Relaxed surfaces of Mg3Ni5Pt (P6322)

Miller indices refer to the conventional cell with roughly a = 8.3 Å, c = 8.2 Å. A slab's termination, or an adsorbate's site, needn't be the most stable one. Unless it was free, the lattice is the bulk crystal's, which may come from another functional.

A (10-10) slab (24 Mg, 40 Ni and 8 Pt atoms, net moment 14.1 μB), relaxed in r2SCAN:
72
Lattice="8.1306 0 0 0 8.2896 0 0 0 28.6946" pbc="T T F"
Ni 0.108 0.695 7.336
Ni 3.958 7.594 7.336
Pt 6.098 0 8.38
Mg 1.561 2.665 8.381
Mg 6.603 2.668 8.363
Mg 2.504 5.624 8.381
Mg 5.593 5.622 8.363
Ni 2.033 0 8.466
Ni 3.994 1.381 8.488
Ni 0.071 6.909 8.488
Ni 4.058 3.48 9.408
Ni 0.008 4.809 9.408
Ni 0.068 0.692 9.648
Ni 3.998 7.597 9.648
Pt 2.033 4.145 10.706
Pt 6.098 4.145 10.681
Mg 2.571 1.372 10.799
Mg 5.564 1.364 10.775
Ni 8.13 2.714 10.758
Ni 4.066 5.576 10.758
Mg 1.495 6.918 10.799
Mg 6.632 6.925 10.775
Ni 8.058 0.7 11.976
Ni 4.07 3.407 11.951
Ni 8.126 4.883 11.951
Ni 4.137 7.59 11.976
Mg 6.624 2.758 13.132
Mg 5.572 5.532 13.132
Pt 2.033 0 13.189
Ni 6.098 0 13.171
Ni 4.14 1.401 13.176
Mg 1.503 2.771 13.15
Mg 2.562 5.519 13.15
Ni 8.056 6.889 13.176
Ni 3.989 3.443 14.293
Ni 0.076 4.847 14.293
Ni 8.054 0.702 14.401
Ni 4.142 7.587 14.401
Mg 5.568 1.374 15.545
Ni 0.075 2.744 15.519
Ni 2.033 4.145 15.524
Pt 6.098 4.145 15.506
Ni 3.991 5.546 15.519
Mg 6.627 6.916 15.545
Mg 2.558 1.387 15.563
Mg 1.507 6.903 15.563
Ni 0.005 0.738 16.743
Ni 3.993 3.445 16.719
Ni 0.072 4.845 16.719
Ni 4.06 7.552 16.743
Ni 4.064 1.431 17.937
Mg 1.498 2.781 17.92
Mg 6.636 2.773 17.896
Mg 2.567 5.509 17.92
Mg 5.56 5.517 17.896
Ni 0.001 6.858 17.937
Pt 2.033 0 18.014
Pt 6.098 0 17.989
Ni 4.133 3.452 19.047
Ni 8.063 4.837 19.047
Ni 8.123 0.664 19.287
Ni 4.073 7.625 19.287
Ni 8.06 2.764 20.207
Ni 6.098 4.145 20.229
Ni 4.136 5.526 20.207
Mg 2.538 1.477 20.332
Mg 5.627 1.479 20.314
Pt 2.033 4.145 20.315
Mg 1.527 6.813 20.332
Mg 6.569 6.81 20.314
Ni 4.173 3.45 21.359
Ni 8.023 4.84 21.359

A (10-10) slab (24 Mg, 40 Ni and 8 Pt atoms, net moment 14.5 μB), relaxed in r2SCAN with the first 24 atoms held:
72
Lattice="8.1306 0 0 0 8.2896 0 0 0 27.5107" pbc="T T F"
Mg 2.559 1.391 11.949
Mg 5.571 1.38 11.943
Ni 0.074 2.745 11.938
Ni 3.991 5.544 11.938
Mg 1.506 6.899 11.949
Mg 6.624 6.91 11.943
Ni 2.033 4.145 11.952
Pt 6.098 4.145 11.952
Ni 0 0.718 13.102
Ni 4.065 7.571 13.102
Ni 3.991 3.457 13.172
Ni 0.074 4.832 13.172
Pt 2.033 0 14.345
Pt 6.098 0 14.345
Ni 4.065 1.436 14.345
Mg 1.506 2.771 14.339
Mg 2.559 5.519 14.339
Ni 0 6.853 14.345
Mg 6.624 2.771 14.352
Mg 5.571 5.519 14.352
Ni 4.139 3.457 15.519
Ni 8.057 4.832 15.519
Ni 0 0.718 15.589
Ni 4.065 7.571 15.589
Mg 5.638 1.449 7.248
Mg 2.504 1.463 7.246
Mg 1.561 6.826 7.246
Mg 6.558 6.84 7.248
Ni 8.127 2.748 7.289
Pt 2.033 4.145 7.334
Pt 6.098 4.145 7.342
Ni 4.069 5.542 7.289
Ni 8.062 0.678 8.275
Ni 4.134 7.612 8.275
Ni 4.063 3.389 8.403
Ni 0.002 4.901 8.403
Pt 2.033 0 9.542
Ni 6.098 0 9.531
Ni 4.138 1.386 9.553
Mg 1.489 2.771 9.611
Mg 6.643 2.758 9.603
Mg 2.576 5.519 9.611
Mg 5.553 5.532 9.603
Ni 8.058 6.904 9.553
Ni 8.057 0.725 10.752
Ni 3.993 3.418 10.751
Ni 0.072 4.871 10.751
Ni 4.139 7.564 10.752
Ni 8.056 2.742 16.743
Pt 2.033 4.145 16.738
Ni 6.098 4.145 16.748
Ni 4.14 5.547 16.743
Mg 2.567 1.391 16.762
Mg 5.573 1.395 16.777
Mg 1.499 6.899 16.762
Mg 6.623 6.895 16.777
Ni 0.071 0.733 17.918
Ni 3.995 7.556 17.918
Ni 4.145 3.475 17.955
Ni 8.05 4.815 17.955
Ni 2.033 0 19.07
Pt 6.098 0 19.129
Ni 3.996 1.42 19.122
Ni 0.069 6.869 19.122
Mg 1.559 2.73 19.236
Mg 2.506 5.56 19.236
Mg 6.575 2.724 19.263
Mg 5.621 5.566 19.263
Ni 0.1 0.702 20.213
Ni 4.039 3.517 20.174
Ni 0.026 4.772 20.174
Ni 3.966 7.587 20.213

A (0001) slab (24 Mg, 40 Ni and 8 Pt atoms, net moment 16.5 μB), relaxed in r2SCAN with the first 24 atoms held:
72
Lattice="8.2896 0 0 -4.1448 7.179 0 0 0 29.149" pbc="T T F"
Pt 0 0 11.752
Pt 4.145 2.393 11.752
Ni 0 4.786 11.752
Mg 1.38 2.403 12.278
Mg -2.754 4.783 12.278
Mg 1.374 7.173 12.278
Ni -0.712 3.581 13.71
Ni 1.399 4.772 13.71
Ni -0.687 6.005 13.71
Ni 1.436 0 13.784
Ni -0.718 1.244 13.784
Ni 3.427 5.935 13.784
Ni 3.457 1.174 13.858
Ni 5.544 2.407 13.858
Ni 3.433 3.598 13.858
Mg 5.519 0.006 15.291
Mg 1.391 2.397 15.291
Mg 5.525 4.776 15.291
Pt 0 0 15.817
Ni 4.145 2.393 15.817
Pt 0 4.786 15.817
Mg 2.771 0.006 16.344
Mg 6.899 2.397 16.344
Mg 2.765 4.776 16.344
Mg 1.328 2.408 7.206
Mg -2.723 4.825 7.206
Mg 1.395 7.124 7.206
Pt 0 0 7.617
Ni 4.145 2.393 7.746
Pt 0 4.786 7.704
Mg 2.768 0.021 8.233
Mg 6.888 2.387 8.233
Mg 2.779 4.771 8.233
Ni 0.703 1.242 9.698
Ni 4.838 1.166 9.652
Ni 2.736 2.407 9.652
Ni 4.861 3.606 9.652
Ni -3.421 5.95 9.698
Ni 2.718 7.167 9.698
Ni 0.705 3.576 9.816
Ni -1.4 4.781 9.816
Ni 0.695 6.001 9.816
Mg 2.767 0 11.225
Mg -1.383 2.396 11.225
Mg 2.762 4.783 11.225
Ni 4.841 1.163 17.757
Ni 2.731 2.405 17.757
Ni 4.862 3.611 17.757
Ni 6.848 0.001 17.856
Ni 0.722 1.248 17.856
Ni 0.717 3.57 17.914
Ni -1.411 4.773 17.914
Ni 4.865 5.93 17.856
Ni 0.694 6.015 17.914
Mg -1.373 2.409 19.383
Mg 2.745 4.785 19.383
Mg -1.372 7.164 19.383
Pt 4.145 2.393 19.819
Ni 0 4.786 19.837
Pt 0 0 19.885
Mg 5.531 0.002 20.567
Mg 1.381 2.388 20.567
Mg 5.522 4.789 20.567
Ni -0.687 3.6 21.75
Ni 1.37 4.784 21.75
Ni -0.683 5.974 21.75
Ni 3.457 1.171 21.845
Ni 5.547 2.408 21.845
Ni 3.43 3.6 21.845
Ni -0.693 1.229 21.89
Ni 3.427 5.964 21.89
Ni -2.734 7.165 21.89

A (10-11) slab (24 Mg, 40 Ni and 8 Pt atoms, net moment 16.8 μB), relaxed in r2SCAN with the first 29 atoms held:
72
Lattice="8.2896 0 0 4.1448 10.8464 0 0 0 25.1684" pbc="T T F"
Ni 7.602 0.511 10.724
Ni 6.89 5.928 10.731
Mg 9.681 9.474 10.693
Ni 3.427 0.52 10.826
Mg 1.374 2.476 10.886
Pt 4.145 2.867 11.239
Mg 6.916 3.266 11.582
Ni 5.544 10.541 11.649
Ni 8.977 5.112 11.655
Ni 4.863 5.214 11.652
Mg 2.765 7.11 11.78
Pt 8.29 7.498 12.136
Mg 5.525 7.899 12.477
Ni 11.722 9.753 12.541
Ni 2.709 4.391 12.584
Ni 7.577 9.875 12.627
Mg 5.525 0.882 12.692
Pt 8.29 1.283 13.033
Mg 2.765 1.671 13.389
Ni 4.863 3.567 13.517
Ni 8.977 3.669 13.513
Ni 9.689 9.087 13.519
Mg 6.916 5.515 13.586
Pt 4.145 5.914 13.93
Mg 9.663 6.305 14.283
Ni 3.427 8.261 14.343
Ni 6.89 2.853 14.438
Ni 7.602 8.27 14.444
Mg 5.536 10.153 14.475
Ni 3.36 3.765 7.361
Mg 9.832 5.731 7.434
Pt 4.226 5.971 7.82
Mg 6.866 6.493 8.06
Ni 8.953 8.265 8.168
Ni 4.865 8.427 8.2
Mg 10.972 10.272 8.241
Ni 1.379 3.055 8.284
Pt 8.265 10.52 8.595
Mg 1.425 0.275 8.795
Ni 3.398 2.107 8.955
Mg 5.566 3.932 8.996
Ni 11.045 7.672 9.022
Ni 7.666 2.178 9.144
Ni 8.273 4.454 9.454
Ni 5.568 1.315 9.817
Mg 2.806 4.84 9.836
Ni 8.994 6.726 9.822
Ni 4.864 6.881 10.02
Mg 6.887 8.715 10.017
Ni 4.153 9.137 10.321
Ni 8.286 10.5 14.843
Mg 6.889 0.064 15.15
Ni 4.863 1.907 15.144
Ni 8.985 2.067 15.34
Mg 2.8 3.942 15.331
Ni 5.588 7.437 15.324
Ni 8.267 4.325 15.723
Ni 7.672 6.605 16.032
Ni 2.735 1.127 16.136
Mg 5.564 4.84 16.174
Ni 3.407 6.653 16.211
Mg 9.709 8.506 16.389
Pt 4.149 9.039 16.593
Ni 9.671 5.719 16.884
Mg 6.821 9.383 16.942
Ni 4.859 0.368 16.968
Ni 0.642 0.523 16.998
Mg 6.852 2.291 17.126
Pt 4.202 2.809 17.349
Mg 1.535 3.044 17.737
Ni 3.355 5.011 17.816
Ni 10.989 10.561 17.793
